Relaxed structures: P6/mmm TaB2(0001) on P63/m Ca5P3O12F(0001)

9 cells of TaB2(0001) on 1 of Ca5P3O12F(0001), with [2-1-10] along [11-20]; the film is strained by +0.8% and +0.8% in the plane and −0.4% along its normal. The learned potential PET-MAD placed the film on the substrate, for up to three pairs of terminations. DFT then relaxed up to 6 Å on each side of the interface, with the rest of the substrate held and the rest of the film rigid, and the same atoms of each slab alone.

The interface (72 B, 30 Ca, 6 F, 72 O, 18 P and 36 Ta atoms), relaxed in r2SCAN+rVV10:
234
Lattice="9.3198 0 0 -4.6599 8.0712 0 0 0 48" pbc="T T F"
Ca -0.002 5.385 7.293
O 0.599 2.979 7.437
O -2.385 6.06 7.437
O 1.78 7.106 7.443
F 9.316 0.003 8.553
O 5.794 1.25 8.592
O 2.843 2.431 8.585
O 5.342 4.39 8.589
P 1.505 3.161 8.678
P -2.68 5.188 8.68
P 1.169 7.797 8.683
Ca 2.273 0.076 8.782
Ca 8.113 1.938 8.782
O -1.429 4.275 8.849
O 1.674 4.7 8.842
Ca 3.584 6.063 8.783
O -0.251 7.175 8.844
O 0.726 2.654 9.916
O -2.732 6.121 9.915
O 1.994 7.368 9.921
Ca 4.656 2.688 10.165
Ca 0.002 5.382 10.505
O 2.745 0.689 10.908
O 7.361 2.03 10.911
O 3.88 5.354 10.91
P 3.574 0.254 12.126
O 4.924 0.996 12.082
Ca 1.086 2.004 12.131
P 7.316 2.968 12.125
O 3.061 3.311 12.081
O 5.997 3.764 12.077
O -0.786 3.91 12.142
P 3.091 4.85 12.127
O 1.667 5.435 12.144
Ca -3.469 6.124 12.133
O -0.881 6.799 12.141
Ca 2.382 8.01 12.134
F -4.657 8.069 12.154
O 2.783 0.693 13.369
O 7.328 2.063 13.369
O 3.869 5.314 13.369
Ca 0 5.381 13.842
Ca 4.66 2.69 13.851
O 0.791 2.757 14.324
O -2.668 6.008 14.324
O 1.877 7.378 14.324
F 0 0 15.561
Ca 2.283 0.06 15.561
O 5.542 1.277 15.561
Ca 8.126 1.947 15.561
O 2.995 2.633 15.561
P 1.577 3.216 15.561
O 5.443 4.161 15.561
O -1.344 4.298 15.561
O 1.61 4.758 15.561
P -2.663 5.098 15.561
Ca 3.571 6.064 15.561
O -0.266 7.086 15.561
P 1.086 7.828 15.561
O 0.791 2.757 16.799
O -2.668 6.008 16.799
O 1.877 7.378 16.799
Ca 4.66 2.69 17.271
Ca 0 5.381 17.281
O 2.783 0.693 17.754
O 7.328 2.063 17.754
O 3.869 5.314 17.754
F 0 0 18.991
P 3.574 0.243 18.991
O 4.926 0.985 18.991
Ca 1.089 2.007 18.991
P 7.323 2.974 18.991
O 3.05 3.313 18.991
O 6.004 3.774 18.991
O -0.783 3.91 18.991
P 3.083 4.855 18.991
O 1.665 5.438 18.991
Ca -3.466 6.124 18.991
O -0.882 6.794 18.991
Ca 2.377 8.011 18.991
O 2.783 0.693 20.228
O 7.328 2.063 20.228
O 3.869 5.314 20.228
Ca 4.66 2.69 20.711
Ca 0 5.381 20.701
O 0.791 2.757 21.183
O -2.668 6.008 21.183
O 1.877 7.378 21.183
Ca 2.26 0.063 22.444
O 5.579 1.301 22.416
Ca 8.13 1.936 22.432
O 2.999 2.596 22.42
P 1.569 3.177 22.441
O 5.43 4.166 22.408
P -2.67 5.108 22.429
Ca 3.57 6.065 22.436
P 1.111 7.844 22.433
F 4.652 8.058 22.369
O -1.353 4.305 22.461
O 1.612 4.721 22.499
O -0.253 7.12 22.472
O 0.78 2.622 23.631
O 1.95 7.416 23.645
O -2.73 6.035 23.65
Ca 4.675 2.708 24.032
Ca 0.014 5.43 24.231
O 2.584 0.682 24.734
O 7.392 1.944 24.71
O 3.966 5.375 24.691
O 4.892 0.886 25.641
O 2.857 3.374 25.633
O -0.655 3.865 25.728
P 3.529 0.154 25.828
P 7.44 2.995 25.84
O 6.095 3.766 25.787
P 3.007 4.912 25.807
O 1.707 5.671 25.797
O -1.041 6.722 25.805
Ca 0.961 2 25.864
Ca -3.419 6.114 25.884
Ca 2.37 7.987 25.9
F 4.656 8.007 26.018
Ca 4.483 2.689 27.091
O 2.957 0.642 27.197
O 7.533 2.177 27.164
O 3.767 5.128 27.153
Ta -1.458 2.553 29.294
Ta 3.302 5.254 29.321
Ta -1.41 8.043 29.339
Ta -2.958 5.263 29.55
Ta 0.139 5.278 29.467
Ta -4.522 7.963 29.509
Ta 1.72 2.608 29.552
Ta 1.681 7.994 29.558
Ta 4.819 2.586 29.724
B 1.697 0.791 30.989
B 7.923 0.806 30.996
B 0.136 1.699 30.974
B 3.232 1.672 31.049
B 0.134 3.489 30.967
B 3.235 3.522 31.046
B 6.402 3.491 31.044
B -1.388 4.376 30.98
B 1.703 4.402 30.979
B 4.8 4.42 31.045
B -1.404 6.192 30.97
B 1.702 6.17 30.961
B 4.797 6.182 30.993
B -2.946 7.083 30.978
B 0.134 7.063 30.977
B 3.257 7.059 30.979
B 4.787 0.765 31.053
B 6.401 1.687 31.053
Ta -1.394 2.594 32.661
Ta 1.697 2.591 32.669
Ta 4.81 2.589 32.686
Ta -2.952 5.289 32.666
Ta 0.147 5.278 32.661
Ta 3.249 5.291 32.667
Ta -4.512 7.97 32.665
Ta -1.409 7.961 32.664
Ta 1.709 7.97 32.668
B 1.702 0.797 34.304
B 4.809 0.797 34.304
B 7.916 0.797 34.304
B 0.149 1.694 34.304
B 3.256 1.694 34.304
B 6.362 1.694 34.304
B 0.149 3.488 34.304
B 3.256 3.488 34.304
B 6.362 3.488 34.304
B -1.404 4.385 34.304
B 1.702 4.385 34.304
B 4.809 4.385 34.304
B -1.404 6.178 34.304
B 1.702 6.178 34.304
B 4.809 6.178 34.304
B -2.958 7.075 34.304
B 0.149 7.075 34.304
B 3.256 7.075 34.304
Ta -1.404 2.591 35.952
Ta 1.702 2.591 35.952
Ta 4.809 2.591 35.952
Ta -2.958 5.282 35.952
Ta 0.149 5.282 35.952
Ta 3.256 5.282 35.952
Ta -4.511 7.972 35.952
Ta -1.404 7.972 35.952
Ta 1.702 7.972 35.952
B 1.702 0.797 37.583
B 4.808 0.797 37.583
B 7.915 0.797 37.583
B 0.149 1.694 37.583
B 3.255 1.694 37.583
B 6.362 1.694 37.583
B 0.148 3.488 37.583
B 3.255 3.488 37.583
B 6.362 3.488 37.583
B -1.404 4.384 37.583
B 1.702 4.384 37.583
B 4.809 4.384 37.583
B -1.405 6.178 37.583
B 1.702 6.178 37.583
B 4.808 6.178 37.583
B -2.958 7.074 37.583
B 0.149 7.074 37.583
B 3.255 7.074 37.583
Ta -1.404 2.589 39.209
Ta 1.703 2.589 39.209
Ta 4.809 2.589 39.209
Ta -2.957 5.279 39.209
Ta 0.149 5.279 39.209
Ta 3.256 5.279 39.209
Ta -4.511 7.969 39.209
Ta -1.404 7.969 39.209
Ta 1.703 7.969 39.209
B 1.703 0.795 40.825
B 4.81 0.795 40.825
B 7.917 0.795 40.825
B 0.151 1.692 40.825
B 3.258 1.692 40.825
B 6.364 1.692 40.825
B 0.15 3.485 40.825
B 3.257 3.485 40.825
B 6.363 3.485 40.825
B -1.402 4.383 40.825
B 1.705 4.383 40.825
B 4.811 4.383 40.825
B -1.403 6.176 40.825
B 1.703 6.176 40.825
B 4.81 6.176 40.825
B -2.955 7.073 40.825
B 0.151 7.073 40.825
B 3.258 7.073 40.825

The strained slab of P6/mmm TaB2(0001) alone (72 B and 36 Ta atoms), relaxed in r2SCAN+rVV10:
108
Lattice="9.3198 0 0 -4.6599 8.0712 0 0 0 25.6" pbc="T T F"
Ta -1.377 2.595 7.18
Ta 1.729 2.595 7.18
Ta 4.836 2.595 7.18
Ta -2.931 5.286 7.18
Ta 0.176 5.286 7.18
Ta 3.283 5.286 7.18
Ta -4.484 7.976 7.18
Ta -1.377 7.976 7.18
Ta 1.729 7.976 7.18
B 1.728 0.802 8.666
B 4.835 0.802 8.666
B 7.942 0.802 8.666
B 0.177 1.698 8.666
B 3.284 1.698 8.666
B 6.39 1.698 8.666
B 0.175 3.493 8.666
B 3.282 3.493 8.666
B 6.388 3.493 8.666
B -1.376 4.388 8.666
B 1.73 4.388 8.666
B 4.837 4.388 8.666
B -1.378 6.183 8.666
B 1.728 6.183 8.666
B 4.835 6.183 8.666
B -2.93 7.079 8.666
B 0.177 7.079 8.666
B 3.284 7.079 8.666
Ta -1.377 2.595 10.331
Ta 1.729 2.595 10.331
Ta 4.836 2.595 10.331
Ta -2.931 5.286 10.331
Ta 0.176 5.286 10.331
Ta 3.283 5.286 10.331
Ta -4.484 7.976 10.331
Ta -1.377 7.976 10.331
Ta 1.729 7.976 10.331
B 1.729 0.802 11.969
B 4.836 0.802 11.969
B 7.943 0.802 11.969
B 0.176 1.699 11.969
B 3.283 1.699 11.969
B 6.389 1.699 11.969
B 0.176 3.492 11.969
B 3.283 3.492 11.969
B 6.389 3.492 11.969
B -1.377 4.389 11.969
B 1.729 4.389 11.969
B 4.836 4.389 11.969
B -1.377 6.183 11.969
B 1.729 6.183 11.969
B 4.836 6.183 11.969
B -2.931 7.079 11.969
B 0.176 7.079 11.969
B 3.283 7.079 11.969
Ta -1.377 2.595 13.617
Ta 1.729 2.595 13.617
Ta 4.836 2.595 13.617
Ta -2.931 5.286 13.617
Ta 0.176 5.286 13.617
Ta 3.283 5.286 13.617
Ta -4.484 7.976 13.617
Ta -1.377 7.976 13.617
Ta 1.729 7.976 13.617
B 1.729 0.802 15.248
B 4.835 0.802 15.248
B 7.942 0.802 15.248
B 0.176 1.698 15.249
B 3.282 1.698 15.249
B 6.389 1.698 15.249
B 0.175 3.492 15.248
B 3.282 3.492 15.248
B 6.388 3.492 15.248
B -1.378 4.388 15.249
B 1.729 4.388 15.249
B 4.836 4.388 15.249
B -1.378 6.182 15.248
B 1.729 6.182 15.248
B 4.835 6.182 15.248
B -2.931 7.079 15.249
B 0.176 7.079 15.249
B 3.282 7.079 15.249
Ta -1.377 2.593 16.874
Ta 1.729 2.593 16.874
Ta 4.836 2.593 16.874
Ta -2.93 5.283 16.874
Ta 0.176 5.283 16.874
Ta 3.283 5.283 16.874
Ta -4.484 7.974 16.874
Ta -1.377 7.974 16.874
Ta 1.729 7.974 16.874
B 1.73 0.799 18.491
B 4.837 0.799 18.491
B 7.943 0.799 18.491
B 0.178 1.697 18.49
B 3.285 1.697 18.49
B 6.391 1.697 18.49
B 0.177 3.49 18.491
B 3.284 3.49 18.491
B 6.39 3.49 18.491
B -1.375 4.387 18.49
B 1.731 4.387 18.49
B 4.838 4.387 18.49
B -1.376 6.18 18.491
B 1.73 6.18 18.491
B 4.837 6.18 18.491
B -2.928 7.078 18.49
B 0.178 7.078 18.49
B 3.285 7.078 18.49

The interface (72 B, 30 Ca, 6 F, 72 O, 18 P and 36 Ta atoms), relaxed in r2SCAN+rVV10:
234
Lattice="9.3198 0 0 -4.6599 8.0712 0 0 0 48" pbc="T T F"
Ca -0.002 5.385 7.034
O 0.599 2.979 7.179
O -2.385 6.06 7.179
O 1.78 7.106 7.185
F 9.316 0.003 8.294
O 5.794 1.25 8.334
O 2.843 2.431 8.326
O 5.342 4.39 8.33
P 1.505 3.161 8.419
P -2.68 5.188 8.422
P 1.169 7.797 8.425
Ca 2.273 0.076 8.523
Ca 8.113 1.938 8.523
Ca 3.584 6.063 8.524
O -1.429 4.275 8.591
O 1.674 4.7 8.584
O -0.251 7.175 8.586
O 0.726 2.654 9.657
O -2.732 6.121 9.657
O 1.994 7.368 9.663
Ca 4.656 2.688 9.906
Ca 0.002 5.382 10.247
O 2.745 0.689 10.649
O 7.361 2.03 10.653
O 3.88 5.354 10.651
O 4.924 0.996 11.823
O 3.061 3.311 11.823
O 5.997 3.764 11.819
P 3.574 0.254 11.867
Ca 1.086 2.004 11.872
P 7.316 2.968 11.867
O -0.786 3.91 11.884
P 3.091 4.85 11.868
O 1.667 5.435 11.886
Ca -3.469 6.124 11.874
O -0.881 6.799 11.882
Ca 2.382 8.01 11.875
F -4.657 8.069 11.896
O 2.783 0.693 13.11
O 7.328 2.063 13.11
O 3.869 5.314 13.11
Ca 4.66 2.69 13.593
Ca 0 5.381 13.583
O 0.791 2.757 14.065
O -2.668 6.008 14.065
O 1.877 7.378 14.065
F 0 0 15.303
Ca 2.283 0.06 15.303
O 5.542 1.277 15.303
Ca 8.126 1.947 15.303
O 2.995 2.633 15.303
P 1.577 3.216 15.303
O 5.443 4.161 15.303
O -1.344 4.298 15.303
O 1.61 4.758 15.303
P -2.663 5.098 15.303
Ca 3.571 6.064 15.303
O -0.266 7.086 15.303
P 1.086 7.828 15.303
O 0.791 2.757 16.54
O -2.668 6.008 16.54
O 1.877 7.378 16.54
Ca 4.66 2.69 17.013
Ca 0 5.381 17.022
O 2.783 0.693 17.495
O 7.328 2.063 17.495
O 3.869 5.314 17.495
F 0 0 18.733
P 3.574 0.243 18.733
O 4.926 0.985 18.733
Ca 1.089 2.007 18.733
P 7.323 2.974 18.733
O 3.05 3.313 18.733
O 6.004 3.774 18.733
O -0.783 3.91 18.733
P 3.083 4.855 18.733
O 1.665 5.438 18.733
Ca -3.466 6.124 18.733
O -0.882 6.794 18.733
Ca 2.377 8.011 18.733
O 2.783 0.693 19.97
O 7.328 2.063 19.97
O 3.869 5.314 19.97
Ca 0 5.381 20.443
Ca 4.66 2.69 20.452
O 0.791 2.757 20.925
O -2.668 6.008 20.925
O 1.877 7.378 20.925
F -0.021 0.049 22.125
Ca 2.288 0.067 22.144
O 3.013 2.644 22.135
P 1.595 3.227 22.144
O 5.463 4.125 22.147
O 5.522 1.262 22.17
Ca 8.103 1.986 22.166
O 1.626 4.768 22.163
P -2.687 5.124 22.184
Ca 3.6 6.077 22.186
O -0.276 7.057 22.167
P 1.068 7.809 22.162
O -1.344 4.366 22.293
O 0.819 2.755 23.388
O -2.864 6.101 23.355
O 1.863 7.358 23.408
Ca 4.634 2.693 23.867
Ca 0.137 5.311 24.053
O 2.92 0.827 24.289
O 7.203 2.02 24.342
O 3.905 5.127 24.35
O -0.975 6.75 25.432
F 4.517 8.06 25.397
Ca 1.091 1.94 25.485
Ca -3.435 6.227 25.535
P 3.469 0.178 25.594
P 7.385 2.911 25.597
O -0.59 3.618 25.616
O 6.184 3.897 25.592
Ca 2.258 8.011 25.561
P 3.167 4.873 25.687
O 1.852 5.639 25.731
O 2.989 3.326 25.802
O 4.792 0.934 25.905
O 2.393 0.402 26.671
O 7.183 1.99 26.825
O 4.13 5.273 26.832
Ca 4.865 2.881 27.18
B 0.184 3.797 29.548
B 1.729 6.487 29.545
B 1.727 1.109 29.56
B 4.845 1.108 29.569
B 7.953 1.096 29.567
B 0.191 1.997 29.557
B 3.294 2.007 29.569
B 6.387 2 29.582
B 3.285 3.786 29.575
B 6.386 3.797 29.575
B -1.366 4.694 29.553
B 1.731 4.688 29.559
B 4.848 4.681 29.578
B -1.37 6.478 29.555
B 4.844 6.493 29.569
B -2.927 7.373 29.56
B 0.188 7.374 29.553
B 3.289 7.386 29.556
Ta 0.182 0.207 31.215
Ta 3.283 0.202 31.192
Ta 6.396 0.204 31.214
Ta -1.37 2.892 31.191
Ta 1.732 2.898 31.218
Ta 4.841 2.896 31.25
Ta -2.922 5.588 31.217
Ta 0.184 5.586 31.21
Ta 3.289 5.588 31.189
B 1.732 1.103 32.814
B 4.837 1.101 32.815
B 7.945 1.105 32.815
B 0.185 1.997 32.812
B 3.289 1.994 32.816
B 6.402 1.996 32.817
B 0.177 3.795 32.81
B 3.283 3.798 32.817
B 6.395 3.796 32.816
B -1.367 4.687 32.812
B 1.739 4.689 32.814
B 4.845 4.691 32.816
B -1.374 6.486 32.809
B 1.732 6.486 32.808
B 4.838 6.485 32.814
B -2.921 7.379 32.811
B 0.185 7.377 32.81
B 3.293 7.377 32.81
Ta 0.182 0.206 34.458
Ta 3.289 0.206 34.458
Ta 6.395 0.206 34.458
Ta -1.371 2.896 34.458
Ta 1.735 2.896 34.458
Ta 4.842 2.896 34.458
Ta -2.925 5.586 34.458
Ta 0.182 5.586 34.458
Ta 3.289 5.586 34.458
B 1.735 1.102 36.106
B 4.842 1.102 36.106
B 7.949 1.102 36.106
B 0.182 1.999 36.106
B 3.289 1.999 36.106
B 6.395 1.999 36.106
B 0.182 3.793 36.106
B 3.289 3.793 36.106
B 6.395 3.793 36.106
B -1.371 4.69 36.106
B 1.735 4.69 36.106
B 4.842 4.69 36.106
B -1.371 6.483 36.106
B 1.735 6.483 36.106
B 4.842 6.483 36.106
B -2.925 7.38 36.106
B 0.182 7.38 36.106
B 3.289 7.38 36.106
Ta 0.182 0.204 37.748
Ta 3.289 0.204 37.748
Ta 6.395 0.204 37.748
Ta -1.371 2.895 37.748
Ta 1.735 2.895 37.748
Ta 4.842 2.895 37.748
Ta -2.925 5.585 37.748
Ta 0.182 5.585 37.748
Ta 3.289 5.585 37.748
B 1.734 1.103 39.419
B 4.84 1.103 39.419
B 7.947 1.103 39.419
B 0.18 1.998 39.419
B 3.287 1.998 39.419
B 6.393 1.998 39.419
B 0.18 3.793 39.419
B 3.287 3.793 39.419
B 6.394 3.793 39.419
B -1.373 4.688 39.419
B 1.733 4.688 39.419
B 4.84 4.688 39.419
B -1.373 6.483 39.419
B 1.734 6.483 39.419
B 4.84 6.483 39.419
B -2.926 7.378 39.419
B 0.18 7.378 39.419
B 3.287 7.378 39.419
Ta 0.18 0.205 40.965
Ta 3.287 0.205 40.965
Ta 6.393 0.205 40.965
Ta -1.373 2.895 40.965
Ta 1.733 2.895 40.965
Ta 4.84 2.895 40.965
Ta -2.926 5.586 40.965
Ta 0.18 5.586 40.965
Ta 3.287 5.586 40.965

The strained slab of P6/mmm TaB2(0001) alone (72 B and 36 Ta atoms), relaxed in r2SCAN+rVV10:
108
Lattice="9.3198 0 0 -4.6599 8.0712 0 0 0 25.6" pbc="T T F"
B 1.735 1.104 7.09
B 4.841 1.103 7.09
B 7.947 1.104 7.09
B 0.185 1.998 7.089
B 3.292 1.999 7.089
B 6.398 1.998 7.089
B 0.181 3.794 7.09
B 3.287 3.795 7.09
B 6.395 3.794 7.09
B -1.368 4.689 7.089
B 1.738 4.689 7.089
B 4.845 4.688 7.089
B -1.373 6.485 7.09
B 1.735 6.485 7.09
B 4.841 6.484 7.09
B -2.922 7.379 7.089
B 0.185 7.378 7.089
B 3.292 7.379 7.089
Ta 0.183 0.206 8.738
Ta 3.29 0.206 8.738
Ta 6.396 0.206 8.738
Ta -1.37 2.896 8.738
Ta 1.736 2.896 8.738
Ta 4.843 2.896 8.738
Ta -2.924 5.587 8.738
Ta 0.183 5.587 8.738
Ta 3.29 5.587 8.738
B 1.733 1.105 10.338
B 4.839 1.105 10.338
B 7.946 1.105 10.338
B 0.187 1.997 10.338
B 3.293 1.997 10.338
B 6.4 1.997 10.338
B 0.179 3.795 10.338
B 3.286 3.795 10.338
B 6.393 3.795 10.338
B -1.367 4.688 10.338
B 1.74 4.688 10.338
B 4.847 4.688 10.338
B -1.374 6.486 10.338
B 1.733 6.486 10.338
B 4.839 6.486 10.338
B -2.92 7.378 10.338
B 0.187 7.378 10.338
B 3.293 7.378 10.338
Ta 0.183 0.206 11.983
Ta 3.29 0.206 11.983
Ta 6.396 0.206 11.983
Ta -1.37 2.896 11.983
Ta 1.736 2.896 11.983
Ta 4.843 2.896 11.983
Ta -2.924 5.587 11.983
Ta 0.183 5.587 11.983
Ta 3.29 5.587 11.983
B 1.736 1.103 13.631
B 4.843 1.103 13.631
B 7.95 1.103 13.631
B 0.183 2 13.631
B 3.29 2 13.631
B 6.396 2 13.631
B 0.183 3.793 13.631
B 3.29 3.793 13.631
B 6.396 3.793 13.631
B -1.37 4.69 13.631
B 1.736 4.69 13.631
B 4.843 4.69 13.631
B -1.37 6.483 13.631
B 1.736 6.483 13.631
B 4.843 6.483 13.631
B -2.924 7.38 13.631
B 0.183 7.38 13.631
B 3.29 7.38 13.631
Ta 0.183 0.204 15.274
Ta 3.29 0.204 15.274
Ta 6.396 0.204 15.274
Ta -1.37 2.895 15.274
Ta 1.736 2.895 15.274
Ta 4.843 2.895 15.274
Ta -2.924 5.585 15.274
Ta 0.183 5.585 15.274
Ta 3.29 5.585 15.274
B 1.735 1.103 16.944
B 4.841 1.103 16.944
B 7.948 1.103 16.944
B 0.181 1.998 16.944
B 3.288 1.998 16.944
B 6.394 1.998 16.944
B 0.181 3.793 16.944
B 3.288 3.793 16.944
B 6.395 3.793 16.944
B -1.372 4.688 16.944
B 1.734 4.688 16.944
B 4.841 4.688 16.944
B -1.372 6.484 16.944
B 1.735 6.484 16.944
B 4.841 6.484 16.944
B -2.925 7.379 16.944
B 0.181 7.379 16.944
B 3.288 7.379 16.944
Ta 0.181 0.205 18.49
Ta 3.288 0.205 18.49
Ta 6.394 0.205 18.49
Ta -1.372 2.896 18.49
Ta 1.734 2.896 18.49
Ta 4.841 2.896 18.49
Ta -2.925 5.586 18.49
Ta 0.181 5.586 18.49
Ta 3.288 5.586 18.49
